Relaxed structures from a DFT study of these cases:
- tetrakis(tert-butoxo)hafnium adsorbed on a full inhibitor layer of aniline (bound by aniline + OH* → C6H6N* + H2O; 4.2 per nm²) on amorphous HfO2 with 6.7 OH per nm²
- the reaction O-H* + Hf(OtBu)4 → O-Hf(OtBu)3* + tBuOH (Hf(OtBu)4 = tetrakis(tert-butoxo)hafnium) at a full inhibitor layer of aniline (bound by aniline + OH* → C6H6N* + H2O; 4.2 per nm²) on amorphous HfO2 with 6.7 OH per nm²
- the reaction [C6H5N]H* + Hf(OtBu)4 → [C6H5N]Hf(OtBu)3* + tBuOH (Hf(OtBu)4 = tetrakis(tert-butoxo)hafnium) at a full inhibitor layer of aniline (bound by aniline + OH* → C6H6N* + H2O; 4.2 per nm²) on amorphous HfO2 with 6.7 OH per nm²
- tetrakis(tert-butoxo)hafnium adsorbed on a full inhibitor layer of aniline (bound by aniline + OH* → C6H6N* + H2O; 4.2 per nm²), less one molecule per cell, on amorphous HfO2 with 6.7 OH per nm²
- the reaction O-H* + Hf(OtBu)4 → O-Hf(OtBu)3* + tBuOH (Hf(OtBu)4 = tetrakis(tert-butoxo)hafnium) at a full inhibitor layer of aniline (bound by aniline + OH* → C6H6N* + H2O; 4.2 per nm²), less one molecule per cell, on amorphous HfO2 with 6.7 OH per nm²
- the reaction [C6H6N]* + Hf(OtBu)4 → OtBu* + [C6H6N]Hf(OtBu)3 (Hf(OtBu)4 = tetrakis(tert-butoxo)hafnium) at a full inhibitor layer of aniline (bound by aniline + OH* → C6H6N* + H2O; 4.2 per nm²), less one molecule per cell, on amorphous HfO2 with 6.7 OH per nm²

They can include metastable forms and reference structures, such as a clean host or a free molecule. Learned potentials proposed many of the starting structures, and made any amorphous part.

A slab (C46H75Hf29N5O62), relaxed in r2SCAN+rVV10 with the first 49 atoms held:
217
Lattice="11.0452 0 0 -0.3012 10.8186 0 0 0 37.5" pbc="T T F"
H 3.936 6.808 6
O 4.147 7.473 6.655
H 0.503 1.544 7.021
H 2.618 3.776 7.005
O 1.034 0.885 7.479
O 1.971 3.436 7.627
H 6.892 8.544 7.691
O 1.544 9.102 7.87
O 9.528 8.735 8.066
Hf 3.057 7.979 8.209
H 4.377 10.627 8.22
O 2.018 6.307 8.3
O 4.565 9.685 8.312
O 6.901 8.257 8.61
Hf -0.088 9.996 8.559
O 10.165 4.413 8.75
Hf 2.333 1.742 8.914
O 4.261 1.958 8.916
Hf 1.026 4.792 8.981
H 6.879 6.044 8.958
O 9.872 0.572 9.287
O 6.962 5.309 9.578
O 7.571 2.533 9.751
Hf 8.725 8.243 9.782
O 1.72 0.124 9.932
Hf 5.617 9.168 10.042
O 1.548 3.061 10.13
Hf 8.717 4.309 10.109
O 3.958 7.954 10.117
Hf 5.618 2.347 10.356
O 9.403 6.454 10.39
O 10.53 9.066 10.431
O 5.564 0.263 10.567
Hf 8.797 1.012 10.78
O 7.66 9.826 10.836
O 0.983 5.385 10.872
O 5.046 4.194 10.951
O 6.887 7.56 10.973
O 9.74 2.813 11.216
Hf 6.206 5.764 11.69
O 1.466 8.172 11.661
Hf 0.733 10.249 11.7
Hf -0.152 6.857 11.828
Hf 0.517 3.438 11.92
O 7.726 4.499 11.956
O 4.279 2.079 12.061
O 6.846 1.814 12.203
Hf 3.387 7.977 12.179
O 5.192 9.052 12.168
O 9.961 0.187 12.264
O 4.177 6.126 12.35
O 1.002 1.493 12.351
Hf 5.149 0.294 12.648
O 10.275 5.036 12.58
O 2.79 10.182 12.554
Hf 4.044 3.955 12.814
O 9.398 8.109 12.787
Hf 7.377 8.699 12.754
O 2.072 4.041 13.158
O 6.744 6.893 13.472
O 6.693 10.463 13.511
Hf 7.473 3.154 13.568
O 5.804 4.341 13.608
O 0.434 9.918 13.725
O 0.369 6.871 13.909
Hf 10.773 1.072 13.986
O -0.055 3.152 14.187
O 8.847 1.753 14.302
O 2.994 8.101 14.268
O 4.447 0.034 14.568
Hf 10.228 5.145 14.559
Hf 10.141 8.615 14.747
O 3.866 2.828 14.81
O 8.282 4.697 14.824
Hf 2.219 10.07 14.783
O 6.483 1.909 14.943
O 7.935 8.755 14.865
H 5.677 4.975 15.008
O 1.572 1.234 15.085
Hf 1.872 3.342 15.101
Hf 7.898 0.154 15.172
O 3.23 5.264 15.221
Hf 7.469 6.659 15.365
Hf 1.882 6.801 15.382
O 9.617 10.542 15.379
O 9.479 6.823 15.593
O 0.752 5.017 15.78
O 0.941 8.636 15.846
Hf 4.849 1.49 15.911
O 5.805 5.397 15.926
H 7.507 3.432 16.633
O 6.514 0.159 16.71
N 3.097 10.686 16.87
Hf 4.147 4.856 17.025
H 3.862 10.048 17.106
H 0.824 0.528 17.237
O 2.537 3.465 17.156
N 6.869 7.48 17.211
N 2.707 6.652 17.458
H 5.912 7.262 17.467
H 9.425 8.189 17.516
H 6.293 10.442 17.52
H 3.432 7.363 17.582
N 5.112 2.869 17.699
C 7.539 3.249 17.696
H 9.644 3.613 17.827
H 2.206 2.88 17.852
H 0.518 5.218 18.013
C 2.793 0.306 18.068
C 1.446 0.688 18.108
C 7.363 8.406 18.097
C 8.724 8.754 18.12
H 4.424 2.566 18.393
C 6.361 2.942 18.384
C 8.742 3.361 18.379
C 1.793 6.866 18.529
H 6.14 5.798 18.583
N 5.141 5.654 18.707
C 0.684 6.031 18.707
C 6.511 9.052 19.025
C 9.194 9.737 18.974
H 10.254 9.954 18.975
H 5.472 8.733 19.091
H 4.596 0.157 19.24
C 3.551 0.461 19.242
C 0.907 1.264 19.256
H 10.906 1.552 19.252
H 2.854 8.567 19.297
C 1.992 7.918 19.424
H 2.819 4.824 19.729
C 6.424 2.745 19.765
C 8.797 3.174 19.757
C 10.856 6.251 19.764
C 8.334 10.417 19.83
H 9.994 5.604 19.882
C 6.995 10.047 19.866
C 4.852 5.49 20.049
H 5.511 2.551 20.319
H 9.734 3.278 20.291
C 3.002 1.023 20.387
C 1.677 1.446 20.399
C 7.63 2.866 20.442
H 9.003 0.386 20.472
C 3.597 5.016 20.463
C 1.117 8.13 20.478
H 6.317 10.539 20.555
H 6.797 6.097 20.744
C 0.023 7.292 20.66
C 5.815 5.74 21.044
H 1.297 8.946 21.168
H 3.618 1.142 21.272
H 1.25 1.894 21.289
H 7.649 2.74 21.519
H 10.385 7.459 21.484
H 3.468 9.384 21.561
C 3.312 4.824 21.805
H 0.201 3.93 22.016
H 2.319 4.511 22.098
H 4.468 8.011 22.063
H 8.354 8.328 22.071
H 10.226 10.047 22.06
C 4.16 9.024 22.323
H 5.042 9.669 22.321
C 5.533 5.51 22.382
H 9.732 4.606 22.621
H 10.061 2.868 22.81
C 10.512 3.865 22.822
C 4.277 5.058 22.78
H 9.494 0.361 22.949
H 7.304 9.396 23
H 6.303 5.699 23.123
C 8.087 8.64 23.082
C 9.915 10.365 23.057
H 2.239 10.749 23.27
H 7.679 7.783 23.622
H -0.255 10.743 23.592
H 1.939 3.031 23.702
O 2.396 8.153 23.677
C 3.495 9.045 23.696
H 4.043 4.906 23.827
C 9.301 9.193 23.82
O 10.272 8.167 23.912
H 4.082 0.36 24.034
C 2.972 10.444 24.021
O 0.789 5.401 24.072
C 0.137 4.15 24.164
C 1.183 3.083 24.488
Hf 0.857 7.301 24.465
H 4.825 7.567 24.53
H 0.717 2.099 24.588
C 4.476 8.574 24.767
H 5.343 9.237 24.827
H 2.486 10.448 25.001
H 9.406 4.998 25.061
C 8.916 9.617 25.235
H 8.17 10.415 25.217
C 10.136 4.213 25.276
H 1.683 3.327 25.427
H 9.604 3.263 25.372
H 3.983 8.554 25.742
H 8.502 8.766 25.78
H 9.797 9.976 25.773
H 10.619 4.438 26.23
O 0.983 7.538 26.354
H 2.492 9.241 27.685
H 0.808 9.791 27.706
C 1.038 7.644 27.761
H 3.017 6.785 27.855
H 9.981 8.112 27.904
H 1.704 5.602 27.978
H 10.351 6.385 28.04
C 1.505 9.054 28.112
C 2.026 6.602 28.276
C 10.685 7.387 28.316
H 1.563 9.19 29.193
H 2.099 6.634 29.365
H 10.675 7.469 29.404

A slab (C46H75Hf29N5O62), relaxed in r2SCAN+rVV10 with the first 49 atoms held:
217
Lattice="11.0452 0 0 -0.3012 10.8186 0 0 0 37.5" pbc="T T F"
H 3.936 6.808 6
O 4.147 7.473 6.655
H 0.503 1.544 7.021
H 2.618 3.776 7.005
O 1.034 0.885 7.479
O 1.971 3.436 7.627
H 6.892 8.544 7.691
O 1.544 9.102 7.87
O 9.528 8.735 8.066
Hf 3.057 7.979 8.209
H 4.377 10.627 8.22
O 2.018 6.307 8.3
O 4.565 9.685 8.312
O 6.901 8.257 8.61
Hf -0.088 9.996 8.559
O 10.165 4.413 8.75
Hf 2.333 1.742 8.914
O 4.261 1.958 8.916
Hf 1.026 4.792 8.981
H 6.879 6.044 8.958
O 9.872 0.572 9.287
O 6.962 5.309 9.578
O 7.571 2.533 9.751
Hf 8.725 8.243 9.782
O 1.72 0.124 9.932
Hf 5.617 9.168 10.042
O 1.548 3.061 10.13
Hf 8.717 4.309 10.109
O 3.958 7.954 10.117
Hf 5.618 2.347 10.356
O 9.403 6.454 10.39
O 10.53 9.066 10.431
O 5.564 0.263 10.567
Hf 8.797 1.012 10.78
O 7.66 9.826 10.836
O 0.983 5.385 10.872
O 5.046 4.194 10.951
O 6.887 7.56 10.973
O 9.74 2.813 11.216
Hf 6.206 5.764 11.69
O 1.466 8.172 11.661
Hf 0.733 10.249 11.7
Hf -0.152 6.857 11.828
Hf 0.517 3.438 11.92
O 7.726 4.499 11.956
O 4.279 2.079 12.061
O 6.846 1.814 12.203
Hf 3.387 7.977 12.179
O 5.192 9.052 12.168
O 9.96 0.187 12.264
O 0.999 1.492 12.346
O 4.178 6.126 12.35
Hf 5.153 0.294 12.648
O 10.277 5.035 12.581
O 2.791 10.183 12.552
Hf 4.045 3.956 12.816
O 9.397 8.109 12.79
Hf 7.377 8.697 12.756
O 2.073 4.032 13.157
O 6.747 6.892 13.474
O 6.697 10.461 13.513
Hf 7.475 3.152 13.57
O 5.806 4.338 13.614
O 0.434 9.918 13.722
O 0.369 6.868 13.906
Hf 10.773 1.071 13.984
O -0.055 3.151 14.19
O 8.847 1.753 14.304
O 2.997 8.101 14.261
O 4.452 0.03 14.566
Hf 10.23 5.145 14.562
Hf 10.145 8.615 14.748
O 3.87 2.828 14.819
O 8.284 4.701 14.821
Hf 2.222 10.071 14.776
O 7.932 8.754 14.875
O 6.487 1.904 14.95
H 5.7 4.968 14.997
O 1.581 1.233 15.068
Hf 1.873 3.341 15.103
Hf 7.898 0.153 15.178
O 3.227 5.261 15.2
Hf 7.475 6.669 15.374
Hf 1.888 6.801 15.371
O 9.618 10.541 15.378
O 9.486 6.825 15.598
O 0.754 5.016 15.789
O 0.94 8.634 15.837
Hf 4.849 1.485 15.915
O 5.818 5.398 15.918
H 7.558 3.448 16.633
O 6.516 0.153 16.721
N 3.073 10.683 16.867
Hf 4.165 4.86 17.002
H 0.754 0.382 17.148
O 2.567 3.463 17.15
N 6.87 7.463 17.233
H 3.824 10.05 17.154
N 2.771 6.697 17.413
H 5.945 7.173 17.535
H 3.528 7.382 17.482
H 9.399 8.284 17.48
H 6.287 10.415 17.517
N 5.151 2.883 17.671
C 7.57 3.3 17.703
H 2.123 3.028 17.892
H 9.658 3.74 17.871
C 2.721 0.36 18.016
C 1.358 0.678 17.994
H 0.494 5.441 18.016
C 7.345 8.403 18.116
C 8.692 8.805 18.116
H 4.452 2.601 18.361
C 6.384 2.986 18.372
C 8.752 3.475 18.411
C 1.898 6.995 18.492
H 6.06 5.69 18.737
C 0.725 6.259 18.689
N 5.047 5.603 18.77
C 0.778 1.388 19.042
H 10.768 1.633 18.991
C 9.155 9.761 19.004
H 10.208 10.007 18.992
C 6.495 8.998 19.079
H 4.492 0.372 19.248
C 3.443 0.658 19.185
H 3.093 8.624 19.222
H 5.466 8.651 19.152
C 2.181 8.051 19.358
H 2.759 4.596 19.689
C -0.138 6.585 19.727
C 6.423 2.829 19.761
C 8.782 3.331 19.794
H 9.991 6.017 19.847
C 8.303 10.358 19.928
C 6.975 9.953 19.969
C 4.618 5.621 20.088
C 2.858 1.361 20.231
C 1.528 1.764 20.152
H 5.503 2.625 20.3
H 9.703 3.486 20.345
C 1.315 8.373 20.391
C 7.607 3.002 20.461
C 3.386 5.052 20.451
H 8.971 0.286 20.621
C 0.148 7.643 20.582
H 6.307 10.374 20.711
H 6.365 6.616 20.86
H 1.078 2.332 20.957
H 1.553 9.206 21.039
H 3.45 1.613 21.102
C 5.404 6.177 21.113
H 10.501 7.921 21.368
H 7.604 2.896 21.54
H 4.423 9.72 21.564
C 2.942 5.077 21.764
H 1.971 4.653 22.003
H 9.02 6.301 21.963
H -0.141 10.562 22.002
H 5.94 1.026 22.304
H 9.632 1.682 22.266
C 4.966 6.178 22.429
H 2.963 10.287 22.391
H 7.728 5.246 22.547
C 3.891 9.729 22.518
H 9.417 4.708 22.632
C 8.753 5.572 22.729
C 3.727 5.638 22.767
H 3.648 8.697 22.772
H 1.347 0.596 23.004
C 0.2 10.723 23.027
H 4.513 1.616 23.18
H 5.598 6.623 23.191
C 5.405 0.989 23.256
C 9.936 1.802 23.307
H 10.731 2.552 23.354
H 0.544 9.77 23.435
H 10.658 7.325 23.644
C 4.747 10.364 23.607
O 5.947 9.623 23.716
H 3.38 5.656 23.794
O 9.033 10.373 23.828
C 10.412 0.467 23.875
H 9.078 2.171 23.875
H 6.053 1.415 24.026
C 8.874 6.196 24.113
O 8.052 7.35 24.152
H -0.059 5.751 24.381
C 10.315 6.612 24.397
Hf 7.659 9.205 24.504
H 3.377 0.042 24.902
C 4.016 10.306 24.946
H 7.332 4.964 24.983
H 8.968 4.305 25.169
C 8.375 5.222 25.176
H 3.795 9.268 25.201
C 10.854 0.63 25.325
H 0.636 1.339 25.407
H 10.383 7.084 25.381
H -0.162 10.487 25.725
H 4.639 10.733 25.734
H 10.023 0.987 25.936
H 8.446 5.672 26.168
O 7.562 9.479 26.397
H 7.062 7.24 27.708
H 8.793 7.609 27.795
H 5.369 9.111 27.811
C 7.515 9.349 27.805
H 9.562 9.997 28.042
H 5.914 10.785 28.002
H 8.673 0.487 28.119
C 7.806 7.895 28.164
C 6.121 9.75 28.277
C 8.57 10.272 28.405
H 7.785 7.747 29.246
H 6.036 9.656 29.361
H 8.569 10.207 29.495

A slab (C46H75Hf29N5O62), relaxed in r2SCAN+rVV10 with the first 49 atoms held:
217
Lattice="11.0452 0 0 -0.3012 10.8186 0 0 0 37.5" pbc="T T F"
H 3.936 6.808 6
O 4.147 7.473 6.655
H 0.503 1.544 7.021
H 2.618 3.776 7.005
O 1.034 0.885 7.479
O 1.971 3.436 7.627
H 6.892 8.544 7.691
O 1.544 9.102 7.87
O 9.528 8.735 8.066
Hf 3.057 7.979 8.209
H 4.377 10.627 8.22
O 2.018 6.307 8.3
O 4.565 9.685 8.312
O 6.901 8.257 8.61
Hf -0.088 9.996 8.559
O 10.165 4.413 8.75
Hf 2.333 1.742 8.914
O 4.261 1.958 8.916
Hf 1.026 4.792 8.981
H 6.879 6.044 8.958
O 9.872 0.572 9.287
O 6.962 5.309 9.578
O 7.571 2.533 9.751
Hf 8.725 8.243 9.782
O 1.72 0.124 9.932
Hf 5.617 9.168 10.042
O 1.548 3.061 10.13
Hf 8.717 4.309 10.109
O 3.958 7.954 10.117
Hf 5.618 2.347 10.356
O 9.403 6.454 10.39
O 10.53 9.066 10.431
O 5.564 0.263 10.567
Hf 8.797 1.012 10.78
O 7.66 9.826 10.836
O 0.983 5.385 10.872
O 5.046 4.194 10.951
O 6.887 7.56 10.973
O 9.74 2.813 11.216
Hf 6.206 5.764 11.69
O 1.466 8.172 11.661
Hf 0.733 10.249 11.7
Hf -0.152 6.857 11.828
Hf 0.517 3.438 11.92
O 7.726 4.499 11.956
O 4.279 2.079 12.061
O 6.846 1.814 12.203
Hf 3.387 7.977 12.179
O 5.192 9.052 12.168
O 9.968 0.191 12.259
O 1.008 1.496 12.353
O 4.174 6.126 12.353
Hf 5.159 0.295 12.647
O 10.273 5.033 12.577
O 2.789 10.183 12.559
Hf 4.044 3.951 12.813
O 9.393 8.113 12.794
Hf 7.373 8.689 12.762
O 2.073 4.049 13.164
O 6.742 6.887 13.476
O 6.7 10.46 13.512
Hf 7.472 3.155 13.57
O 5.801 4.337 13.616
O 0.432 9.92 13.722
O 0.367 6.866 13.898
Hf 10.776 1.072 13.986
O -0.049 3.15 14.191
O 8.848 1.755 14.296
O 3.005 8.102 14.261
O 4.456 0.046 14.561
Hf 10.228 5.139 14.557
O 3.867 2.817 14.795
O 8.281 4.697 14.825
Hf 10.14 8.617 14.752
Hf 2.224 10.079 14.771
O 7.917 8.745 14.892
O 6.493 1.908 14.959
H 5.68 4.962 15.027
O 1.577 1.229 15.091
Hf 1.881 3.346 15.109
Hf 7.896 0.158 15.177
O 3.222 5.245 15.254
Hf 1.884 6.8 15.348
Hf 7.474 6.656 15.385
O 9.611 10.541 15.374
O 9.489 6.818 15.584
O 0.75 5.015 15.785
O 0.936 8.635 15.828
Hf 4.848 1.502 15.913
O 5.815 5.393 15.941
O 6.523 0.154 16.726
H 7.551 3.571 16.66
N 3.135 10.661 16.851
Hf 4.171 4.892 17.057
H 3.919 10.037 17.055
O 2.585 3.455 17.153
H 0.887 0.527 17.264
N 6.927 7.362 17.292
N 2.708 6.768 17.385
H 3.391 7.527 17.441
H 9.482 8.087 17.5
H 6.316 10.416 17.52
N 5.158 2.922 17.688
C 7.586 3.297 17.704
H 6.054 7.012 17.68
H 2.208 2.964 17.895
H 9.694 3.647 17.861
H 0.582 5.276 17.965
C 2.864 0.268 18.065
C 1.521 0.664 18.13
C 7.439 8.331 18.126
C 8.802 8.67 18.11
H 4.47 2.613 18.378
C 6.412 2.934 18.367
C 8.793 3.342 18.391
C 1.857 6.914 18.509
C 0.774 6.046 18.699
C 9.308 9.648 18.949
H 10.372 9.848 18.928
N 4.599 5.68 18.961
H 5.574 8.697 19.148
C 6.615 9.003 19.056
H 4.687 0.083 19.2
C 3.645 0.395 19.226
H 3.737 6.144 19.235
C 1.007 1.225 19.294
H -0.037 1.518 19.313
H 7.277 5.877 19.283
H 2.935 8.583 19.331
C 2.095 7.907 19.463
C 6.484 2.595 19.721
C 8.853 3.026 19.743
C -0.058 6.202 19.797
C 8.477 10.335 19.827
H 10.136 5.538 19.908
C 7.132 9.992 19.883
C 5.335 5.587 20.157
C 6.724 5.737 20.204
H 5.573 2.343 20.255
H 9.788 3.093 20.286
C 3.119 0.94 20.39
C 1.799 1.378 20.428
C 7.69 2.643 20.399
H 9.173 0.288 20.473
C 1.264 8.046 20.569
H 6.475 10.501 20.579
C 0.178 7.197 20.74
H 3.747 1.032 21.27
H 1.392 1.814 21.331
H 3.56 5.332 21.345
H 1.469 8.826 21.295
C 4.643 5.412 21.367
C 7.39 5.712 21.421
H 8.466 5.847 21.437
H 7.715 2.411 21.459
H 10.571 7.318 21.595
H 3.973 9.269 21.553
H 0.443 4.148 21.78
H 10.59 10.287 22.033
H 5.199 8.136 22.15
H 8.752 8.534 22.175
C 4.681 9.072 22.362
H 5.416 9.88 22.388
H 10.726 2.761 22.596
C 5.318 5.367 22.577
C 6.702 5.517 22.614
C -0.063 3.82 22.69
H 2.67 3.611 22.838
H 10.055 4.39 22.791
H 9.863 0.536 23.006
C 10.337 10.585 23.053
C 8.587 8.797 23.221
H 2.508 10.524 23.189
H 7.772 9.524 23.254
H 0.482 0.195 23.523
H 4.751 5.242 23.494
H 7.234 5.496 23.558
O 2.974 7.969 23.621
H 1.987 2.22 23.703
C 2.155 3.299 23.748
C 3.946 8.997 23.696
H 8.27 7.904 23.761
O -0.178 8.391 23.818
C 9.851 9.377 23.849
C 0.835 4.052 23.901
H 4.237 0.334 24.036
O 1.119 5.432 23.982
C 3.231 10.318 23.982
Hf 1.319 7.307 24.376
H 2.804 3.508 24.601
H 5.42 7.711 24.6
C 4.92 8.655 24.821
H 5.68 9.432 24.934
H 2.695 10.262 24.935
H 10.939 2.551 25.156
C 0.126 3.619 25.182
H 10.239 4.174 25.305
C 9.596 9.762 25.303
H 8.828 10.537 25.372
H 4.377 8.557 25.764
H 10.514 10.138 25.76
H 9.261 8.89 25.868
H 0.763 3.813 26.047
O 1.459 7.527 26.269
H 2.317 5.323 27.433
H 3.576 6.566 27.514
H -0.102 5.956 27.702
C 1.561 7.331 27.665
C 2.612 6.255 27.92
H 2.938 8.98 27.898
H 10.493 7.65 27.963
H 1.232 9.424 28.08
C 0.197 6.888 28.185
C 1.976 8.655 28.299
H 2.729 6.065 28.989
H 0.221 6.728 29.265
H 2.066 8.557 29.382

A slab (C30H39Hf28N5O58), relaxed in r2SCAN+rVV10 with the first 49 atoms held:
160
Lattice="11.0452 0 0 -0.3012 10.8186 0 0 0 32.5" pbc="T T F"
H 3.936 6.808 6
O 4.147 7.473 6.655
H 0.503 1.544 7.021
H 2.618 3.776 7.005
O 1.034 0.885 7.479
O 1.971 3.436 7.627
H 6.892 8.544 7.691
O 1.544 9.102 7.869
O 9.528 8.735 8.066
Hf 3.057 7.979 8.209
H 4.377 10.627 8.22
O 2.018 6.307 8.3
O 4.565 9.685 8.312
O 6.901 8.257 8.61
Hf -0.088 9.996 8.559
O 10.165 4.413 8.75
Hf 2.333 1.742 8.914
O 4.261 1.958 8.916
Hf 1.026 4.792 8.981
H 6.879 6.044 8.958
O 9.872 0.572 9.287
O 6.962 5.309 9.578
O 7.571 2.533 9.751
Hf 8.725 8.243 9.782
O 1.72 0.124 9.932
Hf 5.617 9.168 10.042
O 1.548 3.061 10.13
Hf 8.717 4.309 10.109
O 3.958 7.954 10.117
Hf 5.618 2.347 10.356
O 9.403 6.454 10.389
O 10.53 9.066 10.431
O 5.564 0.263 10.567
Hf 8.797 1.012 10.78
O 7.66 9.826 10.836
O 0.983 5.385 10.872
O 5.046 4.194 10.951
O 6.887 7.56 10.973
O 9.74 2.813 11.216
Hf 6.206 5.764 11.69
O 1.466 8.172 11.661
Hf 0.733 10.249 11.7
Hf -0.152 6.857 11.828
Hf 0.517 3.438 11.92
O 7.726 4.499 11.956
O 4.279 2.079 12.061
O 6.846 1.814 12.203
Hf 3.387 7.977 12.179
O 5.192 9.052 12.168
O 9.986 0.192 12.244
O 1.016 1.511 12.387
O 4.14 6.146 12.359
O 10.309 5.045 12.636
O 2.779 10.169 12.584
Hf 5.167 0.326 12.661
Hf 4.005 3.947 12.731
O 9.382 8.106 12.77
Hf 7.348 8.698 12.766
O 2.049 4.125 13.206
O 5.76 4.401 13.549
O 6.705 6.896 13.462
O 6.674 10.47 13.539
Hf 7.405 3.19 13.606
O 0.416 9.903 13.74
O 0.376 6.904 13.94
Hf 10.718 1.064 13.992
O 8.807 1.771 14.252
O -0.042 3.128 14.267
O 2.992 8.098 14.329
O 4.371 0.253 14.538
O 3.863 2.887 14.501
Hf 10.326 5.104 14.609
O 8.322 4.727 14.736
Hf 10.046 8.606 14.723
O 7.911 8.701 14.849
Hf 2.235 10.173 14.752
O 6.454 1.987 15.024
O 1.542 1.173 15.117
Hf 1.971 3.192 15.124
Hf 7.82 0.237 15.2
H 5.477 4.964 15.199
Hf 7.429 6.58 15.338
O 9.538 10.54 15.352
Hf 1.794 7.024 15.479
O 9.488 6.792 15.606
O 1.097 5.038 15.688
O 0.861 8.664 15.934
Hf 4.711 1.701 15.991
O 5.669 5.44 16.04
O 5.985 10.792 16.56
O 3.243 3.081 16.789
N 3.137 10.704 16.819
H 3.978 10.131 16.896
N 3.149 6.444 17.183
H 3.919 7.116 17.156
N 6.942 7.464 17.205
H 6.096 10.19 17.311
H 7.424 4.942 17.441
H 9.849 5.017 17.46
H 5.981 7.259 17.455
H 9.53 8.116 17.545
H 0.961 0.523 17.57
C 7.965 4.021 17.582
C 9.354 4.054 17.569
N 5.828 2.804 17.742
H 0.133 2.909 17.737
C 10.092 2.893 17.736
C 7.25 2.842 17.793
Hf 4.397 4.562 17.834
C 9.404 1.712 18
H 0.987 5.134 18.006
C 3.006 0.222 18.118
C 8.016 1.691 18.063
H 9.936 0.79 18.19
C 7.469 8.304 18.159
C 8.845 8.59 18.238
C 2.315 6.789 18.305
C 1.684 0.592 18.376
H 7.529 0.781 18.383
H 5.504 2.233 18.528
C 1.196 6.006 18.609
H 6.473 5.901 18.732
H 3.483 8.486 18.903
H 4.654 10.788 19.008
C 2.613 7.878 19.123
C 3.928 0.28 19.179
N 5.582 5.654 19.155
H 5.586 8.594 19.162
C 6.637 8.868 19.152
C 9.352 9.361 19.274
H 10.422 9.528 19.317
O 3.411 3.958 19.377
H 2.783 3.241 19.494
C 1.313 1.032 19.642
C 0.407 6.309 19.711
H 0.284 1.317 19.828
H 10.596 5.684 19.936
C 1.829 8.172 20.227
C 7.158 9.631 20.188
C 8.522 9.889 20.258
C 3.551 0.718 20.44
H 7.84 6.154 20.43
C 5.705 5.896 20.523
C 0.721 7.387 20.528
C 2.238 1.108 20.679
H 2.09 9.018 20.85
H 3.61 5.725 20.964
H 6.491 10.001 20.96
C 6.969 6.157 21.081
H 8.931 10.48 21.068
H 4.288 0.762 21.234
C 4.591 5.923 21.373
H 0.104 7.618 21.388
H 1.939 1.46 21.658
C 7.113 6.436 22.43
C 4.747 6.199 22.724
H 8.1 6.642 22.829
C 6.002 6.46 23.267
H 3.87 6.219 23.362
H 6.11 6.679 24.321
